Relaxed surfaces of VS2 (P-3m1)

Miller indices refer to the conventional cell with roughly a = 3.2 Å, c = 5.8 Å. A slab's termination, or an adsorbate's site, needn't be the most stable one. Unless it was free, the lattice is the bulk crystal's, which may come from another functional.

A (0001) slab (6 S and 3 V atoms, net moment 3 μB), relaxed in r2SCAN+D4:
9
Lattice="3.2582 0 0 -1.6291 2.8216 0 0 0 28.9705" pbc="T T F"
S 1.629 0.941 7.274
V 0 0 8.7
S 0 1.881 10.117
S 1.629 0.941 13.066
V 0 0 14.485
S 0 1.881 15.905
S 1.629 0.941 18.853
V 0 0 20.27
S 0 1.881 21.696
